Relaxed structures: Pna21 MgSiN2(010) on P2/c ScNbO4(010)

1 cell of MgSiN2(010) on 1 of ScNbO4(010), with [001] along [100]; the film is strained by −2.2% and −4.2% in the plane and +3.1% along its normal. The learned potential PET-MAD placed the film on the substrate, for up to three pairs of terminations. DFT then relaxed up to 6 Å on each side of the interface, with the rest of the substrate held and the rest of the film rigid, and the same atoms of each slab alone.

The interface (12 Mg, 24 N, 8 Nb, 32 O, 8 Sc and 12 Si atoms), relaxed in r2SCAN+rVV10:
96
Lattice="4.8177 0 0 0.1017 5.0879 0 0 0 56" pbc="T T F"
O 3.614 2.811 7.27
O 1.344 4.837 7.269
Sc 4.837 1.281 7.923
Nb 2.477 3.823 8.331
O 3.496 0.254 8.905
O 1.362 2.305 8.91
O 3.542 2.808 10.043
O 1.423 4.832 10.043
Nb 2.436 1.275 10.55
Sc 0.078 3.816 11.238
O 3.683 0.456 11.678
O 1.183 2.088 11.679
O 3.739 3.017 12.931
O 1.231 4.614 12.931
Sc 0.025 1.272 13.326
Nb 2.485 3.816 14.082
O 3.47 0.313 14.529
O 1.399 2.231 14.529
O 3.521 2.857 15.72
O 1.45 4.775 15.72
Nb 2.434 1.272 16.168
Sc 0.076 3.816 16.924
O 3.688 0.473 17.318
O 1.181 2.071 17.318
O 3.739 3.017 18.604
O 1.231 4.614 18.604
Sc 0.025 1.272 18.998
Nb 2.485 3.816 19.755
O 3.47 0.313 20.202
O 1.399 2.231 20.202
O 3.521 2.857 21.393
O 1.45 4.775 21.393
Nb 2.434 1.272 21.84
Sc 0.076 3.816 22.596
O 3.688 0.473 22.991
O 1.181 2.071 22.991
O 3.724 3.003 24.201
O 1.224 4.623 24.287
Sc 4.815 1.278 24.687
Nb 2.491 3.78 25.384
O 1.434 2.186 25.835
O 3.565 0.181 25.93
O 3.621 2.693 26.868
O 1.522 4.762 27.095
Nb 2.453 1.243 27.526
Sc 4.765 3.77 28.081
O 1.413 2.354 28.531
O 3.785 0.529 28.745
N 4.141 3.369 30.035
Mg 1.411 3.106 30.37
Si 3.614 4.952 30.365
N 1.943 5.082 30.505
N 4.277 0.549 31.728
Si 1.178 0.612 31.948
Mg 3.748 2.482 31.912
N 1.66 2.272 32.19
N 1.665 4.838 33.413
Si 1.231 3.168 33.624
Mg 3.759 5.011 33.619
N 4.334 3.046 33.814
N 1.918 2.59 35.086
Mg 1.27 0.651 35.27
Si 3.628 2.464 35.279
N 4.016 0.782 35.489
N 4.067 3.325 36.729
Si 3.678 5.003 36.935
Mg 1.321 3.196 36.952
N 1.868 0.047 37.14
N 4.284 0.493 38.398
Si 1.178 0.628 38.603
Mg 3.707 2.445 38.591
N 1.631 2.292 38.81
N 1.682 4.837 40.053
Si 1.229 3.172 40.26
Mg 3.758 4.99 40.271
N 4.334 3.037 40.463
N 1.917 2.591 41.723
Mg 1.27 0.652 41.91
Si 3.627 2.46 41.926
N 4.016 0.782 42.133
N 4.067 3.325 43.374
Mg 1.321 3.196 43.596
Si 3.678 5.003 43.58
N 1.87 0.047 43.788
N 4.284 0.488 45.043
Mg 3.71 2.437 45.195
Si 1.176 0.628 45.253
N 1.632 2.3 45.449
N 1.67 4.851 46.709
Si 1.243 3.185 46.9
Mg 3.752 4.954 46.934
N 4.346 3.055 47.065
Si 3.529 2.213 48.267
N 1.913 2.601 48.369
Mg 1.244 0.64 48.637
N 4.013 0.739 48.774

The strained slab of Pna21 MgSiN2(010) alone (12 Mg, 24 N and 12 Si atoms), relaxed in r2SCAN+rVV10:
48
Lattice="4.8177 0 0 0.1017 5.0879 0 0 0 32" pbc="T T F"
N 4.053 3.288 6.643
Mg 1.285 3.196 6.782
N 1.849 0.066 7.053
Si 3.568 4.767 7.146
N 4.282 0.52 8.355
Si 1.18 0.654 8.52
Mg 3.691 2.422 8.483
N 1.612 2.321 8.712
N 1.672 4.861 9.978
Si 1.216 3.188 10.17
Mg 3.751 4.993 10.226
N 4.322 3.045 10.38
N 1.907 2.607 11.639
Mg 1.261 0.669 11.835
Si 3.616 2.473 11.844
N 4.005 0.792 12.057
N 4.056 3.335 13.298
Mg 1.31 3.205 13.52
Si 3.667 5.013 13.504
N 1.857 0.056 13.708
N 4.274 0.502 14.967
Si 1.167 0.637 15.171
Mg 3.696 2.455 15.16
N 1.62 2.301 15.379
N 1.671 4.846 16.621
Si 1.218 3.181 16.828
Mg 3.747 5 16.84
N 4.323 3.046 17.032
N 1.907 2.6 18.292
Mg 1.259 0.661 18.479
Si 3.616 2.47 18.495
N 4.005 0.792 18.702
N 4.056 3.335 19.942
Si 3.667 5.013 20.148
Mg 1.31 3.205 20.165
N 1.859 0.057 20.357
N 4.273 0.497 21.611
Si 1.165 0.638 21.821
Mg 3.699 2.446 21.764
N 1.621 2.309 22.017
N 1.659 4.86 23.278
Si 1.232 3.195 23.469
Mg 3.741 4.963 23.502
N 4.336 3.064 23.634
Si 3.519 2.223 24.835
N 1.902 2.611 24.937
Mg 1.233 0.65 25.206
N 4.002 0.748 25.343

The interface (12 Mg, 24 N, 8 Nb, 32 O, 8 Sc and 12 Si atoms), relaxed in r2SCAN+rVV10:
96
Lattice="4.8177 0 0 0.1017 5.0879 0 0 0 56" pbc="T T F"
O 3.614 2.811 7.26
O 1.344 4.837 7.26
Sc 4.837 1.281 7.913
Nb 2.477 3.823 8.321
O 3.496 0.254 8.896
O 1.362 2.305 8.9
O 3.542 2.808 10.033
O 1.423 4.832 10.033
Nb 2.436 1.275 10.54
Sc 0.078 3.816 11.228
O 3.683 0.456 11.669
O 1.183 2.088 11.669
O 3.739 3.017 12.922
O 1.231 4.614 12.922
Sc 0.025 1.272 13.316
Nb 2.485 3.816 14.072
O 3.47 0.313 14.519
O 1.399 2.231 14.519
O 3.521 2.857 15.711
O 1.45 4.775 15.711
Nb 2.434 1.272 16.158
Sc 0.076 3.816 16.914
O 3.688 0.473 17.309
O 1.181 2.071 17.309
O 3.739 3.017 18.594
O 1.231 4.614 18.594
Sc 0.025 1.272 18.989
Nb 2.485 3.816 19.745
O 3.47 0.313 20.192
O 1.399 2.231 20.192
O 3.521 2.857 21.383
O 1.45 4.775 21.383
Nb 2.434 1.272 21.831
Sc 0.076 3.816 22.587
O 3.688 0.473 22.981
O 1.181 2.071 22.981
O 3.7 2.978 24.185
O 1.202 4.599 24.279
Sc 4.838 1.292 24.67
Nb 2.473 3.757 25.375
O 3.498 0.22 25.775
O 1.361 2.224 25.992
O 3.657 2.665 26.826
O 1.578 4.721 27.077
Nb 2.63 1.125 27.506
Sc 0.204 3.471 28.029
O 3.947 0.232 28.419
O 1.875 2.287 28.838
N 4.545 2.939 30.007
Mg 3.899 4.85 30.341
Si 1.387 2.964 30.391
N 1.907 4.578 30.523
N 1.862 2.033 31.733
Si 1.382 0.371 31.941
Mg 3.929 2.278 31.897
N 4.49 0.322 32.17
N 2.174 4.905 33.42
Mg 1.54 2.96 33.598
Si 3.886 4.793 33.616
N 4.28 3.106 33.803
N 4.226 0.561 35.067
Mg 1.482 0.432 35.285
Si 3.843 2.244 35.26
N 2.132 2.375 35.469
N 4.549 2.821 36.727
Si 1.443 2.956 36.932
Mg 3.972 4.774 36.92
N 1.896 4.62 37.139
N 1.845 2.077 38.382
Si 1.391 0.413 38.589
Mg 3.921 2.231 38.6
N 4.497 0.278 38.792
N 2.182 4.919 40.052
Mg 1.534 2.981 40.239
Si 3.891 4.789 40.256
N 4.281 3.111 40.462
N 4.23 0.566 41.703
Mg 1.484 0.437 41.925
Si 3.841 2.244 41.909
N 2.132 2.375 42.114
N 4.549 2.821 43.372
Si 1.443 2.956 43.577
Mg 3.972 4.774 43.565
N 1.892 4.624 43.786
N 1.834 2.083 45.032
Si 1.391 0.412 45.239
Mg 3.915 2.223 45.213
N 4.495 0.267 45.43
N 2.183 4.917 46.705
Mg 1.499 2.993 46.909
Si 3.888 4.783 46.896
N 4.289 3.104 47.075
N 4.269 0.542 48.33
Si 3.634 2.098 48.276
Mg 1.474 0.441 48.631
N 2.107 2.392 48.778

The strained slab of Pna21 MgSiN2(010) alone (12 Mg, 24 N and 12 Si atoms), relaxed in r2SCAN+rVV10:
48
Lattice="4.8177 0 0 0.1017 5.0879 0 0 0 32" pbc="T T F"
N 4.527 2.823 6.621
Mg 3.933 4.77 6.783
Si 1.238 3.097 7.132
N 1.923 4.635 7.089
N 1.85 2.076 8.346
Si 1.378 0.41 8.524
Mg 3.887 2.222 8.486
N 4.485 0.277 8.713
N 2.172 4.923 9.995
Mg 1.527 2.983 10.204
Si 3.885 4.782 10.18
N 4.269 3.095 10.383
N 4.226 0.553 11.637
Si 3.84 2.237 11.84
Mg 1.48 0.434 11.865
N 2.13 2.37 12.049
N 4.547 2.817 13.307
Si 1.44 2.952 13.512
Mg 3.97 4.769 13.501
N 1.894 4.616 13.72
N 1.843 2.073 14.962
Si 1.389 0.408 15.169
Mg 3.919 2.226 15.181
N 4.495 0.273 15.373
N 2.18 4.915 16.633
Mg 1.532 2.976 16.82
Si 3.889 4.784 16.836
N 4.279 3.106 17.043
N 4.228 0.561 18.283
Mg 1.481 0.432 18.506
Si 3.839 2.239 18.489
N 2.13 2.37 18.694
N 4.547 2.817 19.952
Mg 3.97 4.769 20.145
Si 1.44 2.952 20.157
N 1.89 4.62 20.366
N 1.832 2.078 21.613
Si 1.389 0.407 21.82
Mg 3.913 2.218 21.793
N 4.493 0.262 22.011
N 2.18 4.912 23.286
Mg 1.497 2.988 23.49
Si 3.886 4.778 23.477
N 4.287 3.1 23.656
N 4.267 0.538 24.91
Si 3.632 2.093 24.856
Mg 1.472 0.436 25.211
N 2.105 2.387 25.358
